Relaxed point defects in Y8C3OSe4 (R-3m)

Each is one defect in a periodic cell, named by the atoms that it adds and removes. Nearby atoms may have rearranged, and its site needn't be the most stable one. Unless it was free, the lattice is the bulk crystal's, which may come from another functional.

One interstitial He atom (C3HeOSe4Y8), relaxed in r2SCAN with the lattice free:
17
Lattice="3.7633 6.5182 0 3.7633 -6.5182 0 0 4.3455 -6.5682" pbc="T T T"
Se 3.775 -2.18 -6.52
Se 1.915 1.091 -6.525
Se 5.635 1.091 -6.525
Se 3.775 4.313 -6.525
Y 3.775 -0.017 -4.587
Y 1.885 3.257 -4.587
Y 5.665 3.257 -4.587
Y 3.775 6.511 -4.622
O 3.775 2.165 -3.531
C 1.877 -1.084 -3.247
C 0.012 2.147 -3.247
C 1.909 5.434 -3.247
Y 3.775 -2.18 -1.908
Y 1.792 1.021 -1.921
Y 5.758 1.021 -1.921
Y 3.775 4.455 -1.921
He 3.775 2.165 -1.369
